Relaxed surfaces of AlCuBe2Te4 (Pmn21)

Miller indices refer to the conventional cell with roughly a = 8.2 Å, b = 7.1 Å, c = 6.7 Å. A slab's termination, or an adsorbate's site, needn't be the most stable one. Unless it was free, the lattice is the bulk crystal's, which may come from another functional.

A (110) slab (4 Al, 8 Be, 4 Cu and 16 Te atoms), relaxed in r2SCAN+rVV10:
32
Lattice="6.7809 0 0 0 10.8454 0 0 0 24.2418" pbc="T T F"
Te 4.15 2.269 7.066
Te 0.95 10.731 7.41
Cu 6.523 2.05 7.814
Be 3.132 0.418 8.122
Te 4.37 6.35 8.451
Al 3.527 3.916 8.96
Te 0.853 3.918 9.085
Be 6.582 6.042 9.211
Al 0.052 10.136 9.746
Te 4.199 9.991 9.845
Te 0.992 7.734 10.323
Be 3.458 7.686 10.288
Be 0.072 3.102 11.285
Te 4.39 3.126 11.304
Te 0.861 0.828 11.742
Cu 3.412 0.782 11.661
Te 4.251 6.923 12.5
Cu 0.022 6.969 12.581
Te 1 4.625 12.938
Be 3.463 4.649 12.957
Te 4.383 0.017 13.919
Be 0.068 0.065 13.953
Te 0.809 8.606 14.397
Al 3.442 8.46 14.496
Be 3.192 1.709 15.03
Te 4.243 3.833 15.157
Al 0.137 3.835 15.282
Te 0.98 1.401 15.791
Be 6.523 7.334 16.12
Cu 3.132 5.701 16.428
Te 4.341 7.865 16.832
Te 0.759 5.482 17.176

A (010) slab (4 Al, 8 Be, 4 Cu and 16 Te atoms), relaxed in r2SCAN+rVV10:
32
Lattice="6.7809 0 0 0 8.1925 0 0 0 26.2586" pbc="T T F"
Te 0.895 2.098 7.014
Te 0.895 6.095 7.014
Be 3.063 2.052 7.816
Be 3.063 6.141 7.816
Te 4.225 0 8.239
Al 0.129 0 8.304
Te 4.259 4.096 8.326
Cu 0.069 4.096 8.395
Cu 3.396 0 10.695
Te 0.805 4.096 10.848
Al 3.433 4.096 10.843
Te 0.849 0 10.851
Be 0.064 2.048 11.98
Te 4.378 1.981 12.015
Be 0.064 6.144 11.98
Te 4.378 6.212 12.015
Te 0.987 2.115 14.243
Te 0.987 6.077 14.243
Be 3.455 2.048 14.279
Be 3.455 6.145 14.279
Al 0.043 0 15.415
Te 4.196 0 15.411
Te 4.24 4.096 15.407
Cu 0.005 4.096 15.564
Te 0.868 0 17.933
Cu 3.46 0 17.864
Te 0.835 4.096 18.019
Al 3.52 4.096 17.955
Be 6.454 2.044 18.442
Be 6.454 6.148 18.442
Te 4.285 1.999 19.244
Te 4.285 6.194 19.244

A (100) slab (4 Al, 8 Be, 4 Cu and 16 Te atoms), relaxed in r2SCAN+rVV10 with the first 16 atoms held:
32
Lattice="6.7809 0 0 0 7.1068 0 0 0 28.6489" pbc="T T F"
Cu 3.357 1.168 11.226
Te 0.812 1.277 11.226
Te 4.149 5.843 11.226
Al 6.78 5.89 11.226
Te 4.325 2.446 13.222
Be 0.006 2.404 13.273
Te 0.935 4.661 13.326
Be 3.396 4.703 13.275
Al 3.389 1.217 15.323
Te 0.758 1.263 15.323
Te 4.202 5.83 15.323
Cu 6.748 5.938 15.323
Te 0.935 4.661 17.319
Be 0.006 2.404 17.372
Te 4.325 2.446 17.423
Be 3.396 4.703 17.37
Te 0.711 1.423 7.024
Te 4.146 5.751 7.072
Al 3.072 0.837 7.732
Cu 6.514 6.32 7.68
Te 0.931 4.648 9.124
Be 0.029 2.367 9.153
Te 4.348 2.491 9.224
Be 3.396 4.737 9.157
Te 0.833 1.245 19.394
Te 4.142 5.873 19.405
Al 0.004 5.839 19.469
Cu 3.408 1.3 19.566
Be 3.235 4.186 20.875
Be 6.489 2.673 20.97
Te 0.966 4.624 21.587
Te 4.317 2.32 21.743

A (210) slab (6 Al, 12 Be, 6 Cu and 24 Te atoms), relaxed in r2SCAN+rVV10 with the first 16 atoms held:
48
Lattice="6.7809 0 0 0 16.4055 0 0 0 22.6333" pbc="T T F"
Be 0.006 3.105 10.743
Te 4.202 7.096 10.679
Cu 6.748 7.19 10.733
Be 0.006 11.309 10.742
Te 4.325 11.371 10.719
Te 4.149 15.311 10.686
Al 6.78 15.351 10.709
Te 4.325 3.116 10.809
Te 0.935 5.087 11.825
Cu 3.357 1.012 11.9
Be 3.396 5.098 11.89
Te 0.758 9.297 11.948
Al 3.389 9.257 11.924
Te 0.935 13.238 11.915
Be 3.396 13.3 11.892
Te 0.812 1.106 11.954
Te 4.026 0.889 7.002
Te 4.026 9.097 7.008
Te 4.236 13.37 7.022
Te 4.28 5.181 7.072
Cu 6.381 0.975 7.753
Be 6.401 13.315 7.774
Be 6.485 5.132 7.86
Al 6.351 9.198 7.902
Te 0.916 15.288 8.235
Al 3.461 3.015 8.328
Te 0.969 7.075 8.269
Be 3.475 7.132 8.329
Cu 3.479 11.278 8.293
Be 3.461 15.286 8.275
Te 0.777 3.097 8.421
Te 0.876 11.349 8.421
Te 4.167 5.106 14.213
Te 4.266 13.259 14.212
Be 0.085 1.071 14.305
Al 0.071 5.188 14.305
Cu 0.089 13.33 14.34
Te 4.359 1.128 14.364
Be 0.07 9.322 14.358
Te 4.306 9.321 14.398
Al 2.96 15.411 14.732
Be 3.094 3.07 14.773
Cu 2.991 7.228 14.88
Be 3.011 11.293 14.859
Te 0.89 3.022 15.561
Te 0.635 7.314 15.631
Te 0.846 11.239 15.611
Te 0.636 15.511 15.625
